Relaxed structures from a DFT study of SiCl2CH3 adsorbed on Si-terminated NiSi2(111)

They can include metastable forms and reference structures, such as a clean host or a free molecule. Learned potentials proposed many of the starting structures, and made any amorphous part.

A slab (CCl2H3Ni36Si73), relaxed in rev-vdW-DF2 with the first 54 atoms held:
115
Lattice="11.5344 0 0 -5.7672 9.9891 0 0 0 27.5" pbc="T T F"
Si 0 2.22 6
Si 3.845 2.22 6
Si 7.69 2.22 6
Si -1.922 5.55 6
Si 1.922 5.55 6
Si 5.767 5.55 6
Si -3.845 8.879 6
Si 0 8.879 6
Si 3.845 8.879 6
Ni 1.922 1.11 6.785
Ni 5.767 1.11 6.785
Ni 9.612 1.11 6.785
Ni 0 4.44 6.785
Ni 3.845 4.44 6.785
Ni 7.69 4.44 6.785
Ni -1.922 7.769 6.785
Ni 1.922 7.769 6.785
Ni 5.767 7.769 6.785
Si 0 0 7.57
Si 3.845 0 7.57
Si 7.69 0 7.57
Si -1.922 3.33 7.57
Si 1.922 3.33 7.57
Si 5.767 3.33 7.57
Si -3.845 6.659 7.57
Si 0 6.659 7.57
Si 3.845 6.659 7.57
Si 1.922 1.11 9.139
Si 5.767 1.11 9.139
Si 9.612 1.11 9.139
Si 0 4.44 9.139
Si 3.845 4.44 9.139
Si 7.69 4.44 9.139
Si -1.922 7.769 9.139
Si 1.922 7.769 9.139
Si 5.767 7.769 9.139
Ni 0 0 9.924
Ni 3.845 0 9.924
Ni 7.69 0 9.924
Ni -1.922 3.33 9.924
Ni 1.922 3.33 9.924
Ni 5.767 3.33 9.924
Ni -3.845 6.659 9.924
Ni 0 6.659 9.924
Ni 3.845 6.659 9.924
Si 0 2.22 10.709
Si 3.845 2.22 10.709
Si 7.69 2.22 10.709
Si -1.922 5.55 10.709
Si 1.922 5.55 10.709
Si 5.767 5.55 10.709
Si -3.845 8.879 10.709
Si 0 8.879 10.709
Si 3.845 8.879 10.709
Si -1.887 3.309 12.274
Si 1.954 3.309 12.274
Si 5.801 3.31 12.263
Si -3.811 6.642 12.274
Si 0.033 6.64 12.276
Si 3.878 6.642 12.274
Si -5.734 9.97 12.278
Si -1.891 9.97 12.274
Si 1.957 9.969 12.274
Ni 0.036 2.197 13.071
Ni 3.887 2.203 13.057
Ni 7.72 2.202 13.057
Ni -1.89 5.526 13.061
Ni 1.961 5.526 13.06
Ni 5.803 5.522 13.054
Ni -3.809 8.86 13.07
Ni 0.035 8.863 13.059
Ni 3.881 8.859 13.069
Si 1.967 1.091 13.839
Si 9.644 1.091 13.839
Si 5.806 7.74 13.835
Si 5.806 1.088 13.855
Si 0.038 4.421 13.854
Si 3.884 4.418 13.854
Si 7.726 4.418 13.854
Si -1.88 7.745 13.851
Si 1.956 7.745 13.852
Si 3.902 2.188 15.435
Si 7.744 2.188 15.435
Si -1.869 5.514 15.444
Si 1.981 5.515 15.444
Si 5.823 5.516 15.431
Si 0.057 8.851 15.442
Si 0.057 2.194 15.466
Si -3.782 8.844 15.465
Si 3.894 8.842 15.466
Ni 1.991 1.084 16.129
Ni 9.656 1.084 16.128
Ni 5.823 7.723 16.12
Ni 5.823 1.079 16.165
Ni 0.057 4.415 16.163
Ni 3.904 4.407 16.163
Ni 7.743 4.407 16.162
Ni -1.857 7.732 16.157
Ni 1.97 7.731 16.16
Si -1.871 3.29 16.892
Si 1.981 3.29 16.892
Si 5.822 3.298 16.867
Si -3.8 6.633 16.893
Si 0.055 6.629 16.88
Si 3.91 6.634 16.896
Si -5.711 9.952 16.885
Si -1.875 9.961 16.895
Si 1.986 9.961 16.898
Si -5.718 9.939 19.239
H -0.853 2.181 19.782
H 0.935 2.189 19.768
Cl -4.04 8.886 19.883
Cl 4.144 8.877 19.882
C 0.046 1.617 20.071
H 0.056 1.494 21.163

A slab (CCl2H3Ni36Si73), relaxed in rev-vdW-DF2 with the first 54 atoms held:
115
Lattice="11.5344 0 0 -5.7672 9.9891 0 0 0 27.5" pbc="T T F"
Si 0 2.22 6
Si 3.845 2.22 6
Si 7.69 2.22 6
Si -1.922 5.55 6
Si 1.922 5.55 6
Si 5.767 5.55 6
Si -3.845 8.879 6
Si 0 8.879 6
Si 3.845 8.879 6
Ni 1.922 1.11 6.785
Ni 5.767 1.11 6.785
Ni 9.612 1.11 6.785
Ni 0 4.44 6.785
Ni 3.845 4.44 6.785
Ni 7.69 4.44 6.785
Ni -1.922 7.769 6.785
Ni 1.922 7.769 6.785
Ni 5.767 7.769 6.785
Si 0 0 7.57
Si 3.845 0 7.57
Si 7.69 0 7.57
Si -1.922 3.33 7.57
Si 1.922 3.33 7.57
Si 5.767 3.33 7.57
Si -3.845 6.659 7.57
Si 0 6.659 7.57
Si 3.845 6.659 7.57
Si 1.922 1.11 9.139
Si 5.767 1.11 9.139
Si 9.612 1.11 9.139
Si 0 4.44 9.139
Si 3.845 4.44 9.139
Si 7.69 4.44 9.139
Si -1.922 7.769 9.139
Si 1.922 7.769 9.139
Si 5.767 7.769 9.139
Ni 0 0 9.924
Ni 3.845 0 9.924
Ni 7.69 0 9.924
Ni -1.922 3.33 9.924
Ni 1.922 3.33 9.924
Ni 5.767 3.33 9.924
Ni -3.845 6.659 9.924
Ni 0 6.659 9.924
Ni 3.845 6.659 9.924
Si 0 2.22 10.709
Si 3.845 2.22 10.709
Si 7.69 2.22 10.709
Si -1.922 5.55 10.709
Si 1.922 5.55 10.709
Si 5.767 5.55 10.709
Si -3.845 8.879 10.709
Si 0 8.879 10.709
Si 3.845 8.879 10.709
Si -1.889 3.31 12.276
Si 1.955 3.313 12.274
Si 5.801 3.312 12.274
Si -3.813 6.64 12.273
Si 0.035 6.639 12.274
Si 3.879 6.64 12.278
Si -5.736 9.969 12.274
Si -1.889 9.97 12.263
Si 1.958 9.969 12.274
Ni 0.039 2.196 13.06
Ni 3.881 2.192 13.053
Ni 7.722 2.196 13.061
Ni -1.887 5.534 13.059
Ni 1.959 5.53 13.07
Ni 5.803 5.53 13.069
Ni -3.803 8.863 13.057
Ni 0.031 8.862 13.057
Ni 3.881 8.857 13.07
Si 3.884 4.41 13.834
Si 1.955 7.751 13.838
Si 5.812 7.751 13.839
Si 1.962 1.089 13.854
Si 5.804 1.088 13.854
Si 9.651 1.092 13.854
Si 0.034 4.416 13.852
Si 7.733 4.416 13.851
Si -1.884 7.748 13.855
Si 0.059 2.186 15.444
Si 3.901 2.187 15.431
Si 7.742 2.186 15.444
Si -1.866 5.522 15.442
Si -3.788 8.848 15.435
Si 0.054 8.848 15.435
Si 1.972 5.514 15.466
Si 5.831 5.514 15.464
Si 3.901 8.855 15.465
Ni 3.902 4.393 16.12
Ni 1.966 7.745 16.127
Ni 5.835 7.744 16.128
Ni 1.982 1.078 16.163
Ni 5.82 1.078 16.163
Ni 9.668 1.087 16.162
Ni 0.048 4.403 16.16
Ni 7.754 4.403 16.158
Ni -1.867 7.74 16.165
Si -1.867 3.3 16.88
Si 1.988 3.305 16.896
Si 5.812 3.305 16.895
Si -3.798 6.632 16.895
Si 0.064 6.633 16.898
Si 3.901 6.623 16.882
Si -5.709 9.95 16.892
Si -1.867 9.959 16.867
Si 1.974 9.951 16.892
Si 3.895 6.611 19.235
H 2.967 8.831 19.787
H 4.757 8.863 19.766
Cl 2.23 5.536 19.878
Cl 5.582 5.574 19.88
C 3.875 8.277 20.067
H 3.891 8.146 21.159
